Relaxed surfaces of La3Ge2Si2 (Immm)

Miller indices refer to the conventional cell with roughly a = 4.4 Å, b = 4.2 Å, c = 19.0 Å. A slab's termination, or an adsorbate's site, needn't be the most stable one. Unless it was free, the lattice is the bulk crystal's, which may come from another functional.

A (103) slab (8 Ge, 12 La and 8 Si atoms), relaxed in r2SCAN:
28
Lattice="4.0717 0 0 2.0359 11.52 0 0 0 30.1095" pbc="T T F"
La 4.072 6.313 8.005
Si 4.072 9.277 8.44
Ge 2.036 8.083 9.418
La 4.072 0.042 9.653
Ge 4.072 3.512 9.683
Si 2.036 2.333 10.473
La 2.036 5.444 11.217
La 4.072 8.864 11.595
Si 2.036 0.543 12.064
Ge 2.036 10.836 12.934
La 4.072 2.806 13.179
Ge 4.072 6.301 13.472
Si 2.036 5.105 14.339
La 2.036 8.198 14.919
La 2.036 0.138 15.191
Si 2.036 3.231 15.77
Ge 4.072 2.035 16.637
La 4.072 5.53 16.931
Ge 4.072 9.019 17.175
Si 2.036 7.793 18.045
La 2.036 10.992 18.514
La 2.036 2.892 18.893
Si 2.036 6.003 19.637
Ge 4.072 4.823 20.426
La 4.072 8.294 20.456
Ge 2.036 0.253 20.692
Si 2.036 10.579 21.669
La 4.072 2.023 22.104

A (213) slab (24 Ge, 36 La and 24 Si atoms), relaxed in r2SCAN:
84
Lattice="9.7044 0 0 -1.2179 18.6853 0 0 0 27.0956" pbc="T T F"
La 2.937 7.502 8.066
La 2.33 16.951 8.086
La 8.373 18.4 8.159
Si 7.81 6.144 8.636
Si 7.178 15.553 8.598
Ge 2.035 4.728 8.709
Ge 1.406 14.096 8.701
Ge 5.501 17.322 8.921
Ge 6.19 7.899 8.996
Si 0.37 6.473 9.15
Si -0.247 15.809 9.187
La 4.562 14.39 9.627
La 5.217 5.016 9.664
La 2.712 1.916 9.787
La 2.062 11.316 9.79
La 8.834 3.469 9.925
La 8.184 12.83 9.877
Si 7.596 0.462 10.337
Si 6.947 9.764 10.386
Ge 1.419 8.323 10.554
Ge 5.172 11.493 10.612
Ge 0.782 17.647 10.644
Ge 5.77 2.127 10.694
Si -0.455 10.009 10.922
Si 0.141 0.59 11.074
La 4.387 8.499 11.572
La 3.797 17.858 11.606
La 7.968 6.944 11.75
La 7.37 16.341 11.699
La 1.901 5.452 11.751
La 1.287 14.777 11.772
Si 6.745 3.928 12.224
Si 6.106 13.246 12.193
Ge 0.476 11.795 12.431
Ge 1.188 2.475 12.46
Ge 4.934 5.614 12.69
Ge 4.328 14.956 12.67
Si 8.35 13.477 12.925
Si 8.983 4.124 12.952
La 3.537 11.995 13.39
La 7.775 1.143 13.546
La 4.186 2.655 13.469
La 7.118 10.475 13.55
La 1.002 8.963 13.627
La 0.434 18.308 13.705
Si 5.91 7.494 14.143
Si 5.325 16.827 14.17
Ge 0.254 6.004 14.406
Ge -0.358 15.347 14.426
Ge 4 9.143 14.635
Ge 3.495 18.509 14.664
Si 8.147 7.69 14.871
Si 7.569 17.058 14.902
La 6.925 4.674 15.346
La 3.287 6.166 15.345
La 2.683 15.526 15.324
La 6.305 13.962 15.397
La 0.801 3.119 15.524
La 0.174 12.445 15.489
Si 5.047 11.028 16.021
Si 5.643 1.609 16.174
Ge -0.582 9.491 16.402
Ge 0.016 0.125 16.484
Ge 3.769 3.295 16.541
Ge 3.188 12.656 16.451
Si 7.946 1.854 16.71
Si 7.297 11.156 16.759
La 6.059 8.149 17.17
La 5.491 17.473 17.219
La 3.127 0.302 17.305
La 2.476 9.702 17.308
La -0.029 6.602 17.432
La -0.591 15.914 17.469
Si 4.818 5.145 17.946
Si 4.217 14.494 17.909
Ge 8.703 3.719 18.099
Ge 8.174 12.982 18.175
Ge 3.153 6.89 18.386
Ge 2.564 16.207 18.395
Si 7.082 5.474 18.459
Si 6.497 14.75 18.497
La 5.302 11.904 18.936
La 2.251 4.116 19.03
La 1.64 13.353 19.009
